Relaxed structures: P-4m2 AlGaAs2(100) [zincblende (110)] on P3121 Se(10-10)

4 cells of AlGaAs2(100) on 4 of Se(10-10), with [011] along [1-21-3]; the film is strained by +0.3% and −4.5% in the plane and +1.5% along its normal. The learned potential PET-MAD placed the film on the substrate, for up to three pairs of terminations. DFT then relaxed up to 6 Å on each side of the interface, with the rest of the substrate held and the rest of the film rigid, and the same atoms of each slab alone.

The interface (24 Al, 48 As, 24 Ga and 72 Se atoms), relaxed in r2SCAN+rVV10:
168
Lattice="4.312 5.0312 0 -8.6239 10.0624 0 0 0 60.48" pbc="T T F"
Se -1.71 4.926 7.559
Se 2.602 4.926 7.559
Se -6.022 9.957 7.559
Se -1.71 9.957 7.559
Se 1.185 1.598 8.338
Se -3.128 6.629 8.338
Se 1.185 6.629 8.338
Se -3.127 11.66 8.338
Se -1.692 3.26 9.254
Se 2.619 3.26 9.254
Se -6.005 8.291 9.254
Se -1.693 8.291 9.254
Se -3.856 5.018 11.439
Se 0.455 5.018 11.439
Se -8.168 10.05 11.439
Se -3.856 10.05 11.439
Se -0.982 1.677 12.284
Se -5.294 6.708 12.284
Se -0.982 6.708 12.284
Se -5.294 11.739 12.284
Se 0.491 3.354 13.134
Se -3.821 8.385 13.134
Se 0.491 8.385 13.134
Se -3.821 13.417 13.134
Se -1.665 5.031 15.167
Se 2.647 5.031 15.167
Se -5.977 10.062 15.167
Se -1.665 10.062 15.167
Se 1.174 1.677 16.018
Se -3.138 6.708 16.018
Se 1.174 6.708 16.018
Se -3.138 11.739 16.018
Se -1.665 3.354 16.869
Se 2.647 3.354 16.869
Se -5.977 8.385 16.869
Se -1.665 8.385 16.869
Se -3.821 5.031 18.901
Se 0.491 5.031 18.901
Se -8.133 10.062 18.901
Se -3.821 10.062 18.901
Se -0.982 1.677 19.752
Se -5.294 6.708 19.752
Se -0.982 6.708 19.752
Se -5.294 11.739 19.752
Se 0.491 3.354 20.603
Se -3.821 8.385 20.603
Se 0.491 8.385 20.603
Se -3.821 13.417 20.603
Se -1.665 5.031 22.636
Se 2.647 5.031 22.636
Se -5.977 10.062 22.636
Se -1.665 10.062 22.636
Se 1.156 1.674 23.482
Se -3.098 6.72 23.539
Se 1.228 6.748 23.524
Se -3.187 11.69 23.464
Se 2.633 3.345 24.32
Se -6.075 8.357 24.292
Se -1.615 3.396 24.357
Se -1.659 8.419 24.352
Se 0.78 5.272 26.527
Se -5.478 10.963 26.688
Se -7.912 10.021 26.757
Se -4.36 9 26.997
Se -0.716 1.819 27.212
Se -3.321 5.926 27.219
Se -0.371 7.114 27.498
Se -1.277 10.5 27.602
Se 0.984 3.357 27.945
Se -3.952 13.599 28.626
Se -2.186 4.788 29.044
Se -3.4 8.883 29.191
Al -0.279 6.769 30.024
Al -1.428 10.766 30.052
As 1.861 5.657 30.199
As -5.864 11.814 30.236
Al -6.953 9.653 30.425
As 0.377 9.152 30.524
Al 1.07 3.461 30.579
As -5.098 8.031 30.636
As -1.614 6.829 32.242
As -2.708 10.623 32.265
As -0.57 3.066 32.365
Ga 2.817 5.861 32.393
Ga -4.707 12.064 32.37
Ga -2.481 4.59 32.483
Ga -3.518 8.339 32.504
As -3.916 14.36 32.45
Al 0.741 3.322 34.417
As 1.547 5.582 34.448
Al -0.372 7.068 34.373
Al -6.828 9.601 34.419
Al -1.438 10.859 34.378
As -5.987 11.842 34.434
As -4.913 8.079 34.462
As 0.459 9.327 34.453
As -0.585 3.047 36.452
Ga -2.494 4.573 36.453
Ga 2.896 5.831 36.453
As -1.663 6.82 36.452
Ga -3.572 8.347 36.453
As -2.741 10.594 36.452
Ga -4.65 12.12 36.453
As -3.819 14.367 36.452
Al 0.737 3.326 38.48
As 1.555 5.575 38.479
Al -0.341 7.099 38.48
As -4.913 8.09 38.479
As 0.477 9.348 38.479
Al -6.809 9.615 38.48
Al -1.419 10.873 38.48
As -5.991 11.864 38.479
As -0.585 3.047 40.507
Ga -2.494 4.573 40.508
Ga 2.896 5.831 40.508
As -1.663 6.82 40.507
Ga -3.572 8.347 40.508
As -2.741 10.594 40.507
Ga -4.65 12.12 40.508
As -3.819 14.367 40.507
Al 0.737 3.326 42.535
As 1.555 5.575 42.534
Al -0.341 7.099 42.535
As -4.913 8.09 42.534
As 0.477 9.348 42.534
Al -6.809 9.615 42.535
Al -1.419 10.873 42.535
As -5.991 11.864 42.534
As -0.585 3.047 44.562
Ga -2.494 4.573 44.562
Ga 2.896 5.831 44.562
As -1.663 6.82 44.562
Ga -3.572 8.347 44.562
As -2.741 10.594 44.562
Ga -4.65 12.12 44.562
As -3.819 14.367 44.562
Al 0.737 3.326 46.59
As 1.555 5.575 46.589
Al -0.341 7.099 46.59
As -4.913 8.09 46.589
As 0.477 9.348 46.589
Al -6.809 9.615 46.59
Al -1.419 10.873 46.59
As -5.991 11.864 46.589
As -0.558 3.072 48.641
Ga -2.478 4.592 48.588
Ga 2.912 5.85 48.588
As -1.636 6.846 48.641
Ga -3.556 8.365 48.588
As -2.714 10.619 48.641
Ga -4.634 12.139 48.588
As -3.792 14.393 48.641
As 1.551 5.585 50.605
As -4.917 8.1 50.605
As 0.473 9.358 50.605
As -5.995 11.874 50.605
Al 0.719 3.337 50.749
Al -0.359 7.11 50.749
Al -6.827 9.626 50.749
Al -1.437 10.883 50.749
Ga -2.082 4.702 52.209
Ga 3.308 5.959 52.209
Ga -3.16 8.475 52.209
Ga -4.238 12.248 52.209
As -0.417 3.127 52.927
As -1.495 6.9 52.927
As -7.963 9.415 52.927
As -2.573 10.673 52.927

The strained slab of P-4m2 AlGaAs2(100) [zincblende (110)] alone (24 Al, 48 As and 24 Ga atoms), relaxed in r2SCAN+rVV10:
96
Lattice="4.312 5.0312 0 -8.6239 10.0624 0 0 0 35.84" pbc="T T F"
As -3.613 4.367 6.503
As 1.777 5.625 6.503
As -4.691 8.14 6.503
As -5.769 11.914 6.503
Al 1.165 3.422 7.184
Al 0.087 7.195 7.185
Al -6.381 9.712 7.185
Al -0.991 10.969 7.185
Ga -2.499 4.559 8.702
Ga 2.891 5.817 8.702
Ga -3.577 8.333 8.702
Ga -4.655 12.107 8.702
As -0.573 3.042 8.812
As -1.651 6.815 8.812
As -2.729 10.589 8.812
As -3.807 14.362 8.812
Al 0.769 3.298 10.843
As 1.605 5.552 10.799
Al -0.309 7.072 10.843
As -4.863 8.068 10.799
As 0.527 9.326 10.799
Al -6.777 9.587 10.843
Al -1.387 10.845 10.843
As -5.941 11.841 10.799
As -0.568 3.034 12.852
Ga -2.477 4.561 12.852
Ga 2.913 5.819 12.852
As -1.646 6.808 12.852
Ga -3.555 8.334 12.852
As -2.724 10.581 12.852
Ga -4.633 12.108 12.852
As -3.802 14.355 12.852
Al 0.754 3.313 14.88
As 1.572 5.562 14.879
Al -0.324 7.087 14.88
As -4.896 8.078 14.879
As 0.494 9.336 14.879
Al -6.792 9.602 14.88
Al -1.402 10.86 14.88
As -5.974 11.851 14.879
As -0.568 3.034 16.906
Ga -2.477 4.561 16.907
Ga 2.913 5.819 16.907
As -1.646 6.808 16.906
Ga -3.555 8.334 16.907
As -2.724 10.581 16.906
Ga -4.633 12.108 16.907
As -3.802 14.355 16.906
Al 0.754 3.313 18.934
As 1.572 5.562 18.933
Al -0.324 7.087 18.934
As -4.896 8.078 18.933
As 0.494 9.336 18.933
Al -6.792 9.602 18.934
Al -1.402 10.86 18.934
As -5.974 11.851 18.933
As -0.568 3.034 20.961
Ga -2.477 4.561 20.962
Ga 2.913 5.819 20.962
As -1.646 6.808 20.961
Ga -3.555 8.334 20.962
As -2.724 10.581 20.961
Ga -4.633 12.108 20.962
As -3.802 14.355 20.961
Al 0.754 3.313 22.989
As 1.572 5.562 22.988
Al -0.324 7.087 22.989
As -4.896 8.078 22.988
As 0.494 9.336 22.988
Al -6.792 9.602 22.989
Al -1.402 10.86 22.989
As -5.974 11.851 22.988
As -0.541 3.06 25.041
Ga -2.461 4.58 24.987
Ga 2.929 5.837 24.987
As -1.619 6.834 25.041
Ga -3.539 8.353 24.987
As -2.697 10.607 25.041
Ga -4.617 12.126 24.987
As -3.775 14.38 25.041
As 1.568 5.572 27.005
As -4.9 8.088 27.005
As 0.49 9.346 27.005
As -5.978 11.861 27.005
Al 0.736 3.324 27.149
Al -0.342 7.098 27.149
Al -6.81 9.613 27.149
Al -1.42 10.871 27.149
Ga -2.065 4.689 28.609
Ga 3.325 5.947 28.609
Ga -3.143 8.463 28.609
Ga -4.221 12.236 28.609
As -0.4 3.114 29.326
As -1.478 6.888 29.326
As -7.946 9.403 29.326
As -2.556 10.661 29.326

The interface (24 Al, 48 As, 24 Ga and 72 Se atoms), relaxed in r2SCAN+rVV10:
168
Lattice="4.312 5.0312 0 -8.6239 10.0624 0 0 0 60.48" pbc="T T F"
Se -1.71 4.926 7.299
Se 2.602 4.926 7.299
Se -6.022 9.957 7.299
Se -1.71 9.957 7.299
Se 1.185 1.598 8.079
Se -3.128 6.629 8.079
Se 1.185 6.629 8.079
Se -3.127 11.66 8.079
Se -1.692 3.26 8.994
Se 2.619 3.26 8.994
Se -6.005 8.291 8.994
Se -1.693 8.291 8.994
Se -3.856 5.018 11.179
Se 0.455 5.018 11.179
Se -8.168 10.05 11.179
Se -3.856 10.05 11.179
Se -0.982 1.677 12.024
Se -5.294 6.708 12.024
Se -0.982 6.708 12.024
Se -5.294 11.739 12.024
Se 0.491 3.354 12.874
Se -3.821 8.385 12.874
Se 0.491 8.385 12.874
Se -3.821 13.417 12.874
Se -1.665 5.031 14.907
Se 2.647 5.031 14.907
Se -5.977 10.062 14.907
Se -1.665 10.062 14.907
Se 1.174 1.677 15.758
Se -3.138 6.708 15.758
Se 1.174 6.708 15.758
Se -3.138 11.739 15.758
Se -1.665 3.354 16.609
Se 2.647 3.354 16.609
Se -5.977 8.385 16.609
Se -1.665 8.385 16.609
Se -3.821 5.031 18.641
Se 0.491 5.031 18.641
Se -8.133 10.062 18.641
Se -3.821 10.062 18.641
Se -0.982 1.677 19.492
Se -5.294 6.708 19.492
Se -0.982 6.708 19.492
Se -5.294 11.739 19.492
Se 0.491 3.354 20.343
Se -3.821 8.385 20.343
Se 0.491 8.385 20.343
Se -3.821 13.417 20.343
Se -1.665 5.031 22.376
Se 2.647 5.031 22.376
Se -5.977 10.062 22.376
Se -1.665 10.062 22.376
Se 1.158 1.688 23.129
Se 1.17 6.707 23.235
Se -3.162 11.712 23.243
Se -3.067 6.717 23.331
Se 2.644 3.333 24.054
Se -1.687 3.369 24.084
Se -6.036 8.374 24.089
Se -1.594 8.414 24.086
Se -8.218 10.073 25.78
Se 0.529 4.963 26.07
Se -3.81 9.887 26.47
Se -0.968 1.654 26.808
Se -5.326 11.635 26.811
Se -1.118 6.346 26.999
Se 0.094 9.802 27.518
Se -4.025 13.486 27.556
Se 0.602 3.2 27.659
Se -1.495 11.26 28.398
Se 0.229 7.641 28.501
Se -4.106 8.473 28.477
As -0.897 1.072 30.376
As -1.921 4.862 30.358
As -4.119 12.391 30.46
As -2.851 8.748 30.627
Ga -1.084 7.075 30.769
Ga -2.129 11.056 30.786
Ga -0.236 3.281 31.008
Ga -7.843 9.578 31.076
Al -3.012 4.684 32.548
Al 2.314 5.921 32.568
As 0.416 7.465 32.644
Al -4.22 8.429 32.643
Al -5.241 12.198 32.614
As 1.473 3.662 32.67
As -4.961 6.162 32.685
As -6.103 9.96 32.689
As -0.726 1.143 34.662
Ga 0.122 3.397 34.698
As -1.785 4.921 34.663
Ga -0.936 7.171 34.672
As -2.856 8.693 34.662
Ga -7.443 9.686 34.718
Ga -2.025 10.946 34.689
As -3.943 12.456 34.676
As 1.469 3.664 36.708
Al -3.103 4.655 36.709
Al 2.287 5.912 36.709
As -4.999 6.179 36.708
As 0.391 7.437 36.708
Al -4.181 8.428 36.709
As -6.077 9.953 36.708
Al -5.259 12.201 36.709
As -0.704 1.16 38.735
Ga 0.127 3.407 38.736
As -1.782 4.934 38.735
Ga -0.951 7.181 38.736
As -2.86 8.707 38.735
Ga -7.418 9.696 38.736
Ga -2.029 10.954 38.736
As -3.938 12.48 38.735
As 1.469 3.664 40.762
Al -3.103 4.655 40.763
Al 2.287 5.912 40.763
As -4.999 6.179 40.762
As 0.391 7.437 40.762
Al -4.181 8.428 40.763
As -6.077 9.953 40.762
Al -5.259 12.201 40.763
As -0.704 1.16 42.79
Ga 0.127 3.407 42.791
As -1.782 4.934 42.79
Ga -0.951 7.181 42.791
As -2.86 8.707 42.79
Ga -7.418 9.696 42.791
Ga -2.029 10.954 42.791
As -3.938 12.48 42.79
As 1.469 3.664 44.817
Al -3.103 4.655 44.818
Al 2.287 5.912 44.818
As -4.999 6.179 44.817
As 0.391 7.437 44.817
Al -4.181 8.428 44.818
As -6.077 9.953 44.817
Al -5.259 12.201 44.818
As -0.704 1.16 46.845
Ga 0.127 3.407 46.845
As -1.782 4.934 46.845
Ga -0.951 7.181 46.845
As -2.86 8.707 46.845
Ga -7.418 9.696 46.845
Ga -2.029 10.954 46.845
As -3.938 12.48 46.845
As 1.444 3.68 48.888
Al -3.117 4.672 48.853
Al 2.273 5.93 48.853
As -5.024 6.195 48.888
As 0.366 7.453 48.888
Al -4.195 8.445 48.853
As -6.102 9.969 48.888
Al -5.273 12.219 48.853
As -0.696 1.147 50.877
As -1.774 4.92 50.877
As -2.852 8.694 50.877
As -3.93 12.467 50.877
Ga 0.152 3.4 50.989
Ga -0.926 7.173 50.989
Ga -7.394 9.689 50.989
Ga -2.004 10.947 50.989
Al -3.514 4.538 52.505
Al 1.876 5.796 52.505
Al -4.592 8.312 52.505
Al -5.67 12.085 52.505
As 1.267 3.594 53.186
As -5.201 6.109 53.186
As 0.189 7.367 53.186
As -6.279 9.883 53.186

The strained slab of P-4m2 AlGaAs2(100) [zincblende (110)] alone (24 Al, 48 As and 24 Ga atoms), relaxed in r2SCAN+rVV10:
96
Lattice="4.312 5.0312 0 -8.6239 10.0624 0 0 0 35.84" pbc="T T F"
As -0.9 1.083 6.511
As -1.978 4.857 6.512
As -3.056 8.63 6.512
As -4.134 12.403 6.512
Ga -0.301 3.283 7.224
Ga -1.379 7.056 7.224
Ga -7.847 9.572 7.224
Ga -2.457 10.829 7.224
Al -3.11 4.646 8.692
Al 2.28 5.904 8.692
Al -4.188 8.419 8.693
Al -5.266 12.193 8.692
As 1.446 3.652 8.831
As -5.022 6.167 8.831
As 0.368 7.425 8.831
As -6.1 9.941 8.831
As -0.754 1.132 10.792
As -1.832 4.905 10.792
As -2.91 8.679 10.792
As -3.989 12.452 10.792
Ga 0.084 3.388 10.851
Ga -0.994 7.161 10.851
Ga -7.462 9.676 10.851
Ga -2.072 10.934 10.852
As 1.441 3.657 12.849
Al -3.131 4.648 12.85
Al 2.259 5.905 12.85
As -5.027 6.172 12.849
As 0.363 7.43 12.849
Al -4.209 8.421 12.85
As -6.105 9.946 12.849
Al -5.287 12.194 12.85
As -0.731 1.153 14.877
Ga 0.1 3.4 14.877
As -1.809 4.927 14.877
Ga -0.978 7.174 14.877
As -2.887 8.7 14.877
Ga -7.446 9.689 14.877
Ga -2.056 10.947 14.877
As -3.965 12.473 14.877
As 1.441 3.657 16.904
Al -3.131 4.648 16.904
Al 2.259 5.905 16.904
As -5.027 6.172 16.904
As 0.363 7.43 16.904
Al -4.209 8.421 16.904
As -6.105 9.946 16.904
Al -5.287 12.194 16.904
As -0.731 1.153 18.931
Ga 0.1 3.4 18.932
As -1.809 4.927 18.931
Ga -0.978 7.174 18.932
As -2.887 8.7 18.931
Ga -7.446 9.689 18.932
Ga -2.056 10.947 18.932
As -3.965 12.473 18.931
As 1.441 3.657 20.958
Al -3.131 4.648 20.959
Al 2.259 5.905 20.959
As -5.027 6.172 20.958
As 0.363 7.43 20.958
Al -4.209 8.421 20.959
As -6.105 9.946 20.958
Al -5.287 12.194 20.959
As -0.731 1.153 22.986
Ga 0.1 3.4 22.986
As -1.809 4.927 22.986
Ga -0.978 7.174 22.986
As -2.887 8.7 22.986
Ga -7.446 9.689 22.986
Ga -2.056 10.947 22.986
As -3.965 12.473 22.986
As 1.417 3.673 25.029
Al -3.144 4.665 24.995
Al 2.246 5.923 24.995
As -5.051 6.188 25.029
As 0.339 7.446 25.029
Al -4.222 8.438 24.995
As -6.129 9.962 25.029
Al -5.3 12.212 24.995
As -0.724 1.14 27.018
As -1.802 4.913 27.018
As -2.88 8.687 27.018
As -3.958 12.46 27.018
Ga 0.125 3.393 27.13
Ga -0.953 7.167 27.13
Ga -7.421 9.682 27.13
Ga -2.031 10.94 27.13
Al -3.541 4.531 28.646
Al 1.849 5.789 28.646
Al -4.619 8.305 28.646
Al -5.697 12.078 28.646
As 1.24 3.587 29.327
As -5.228 6.103 29.327
As 0.162 7.36 29.327
As -6.306 9.876 29.327
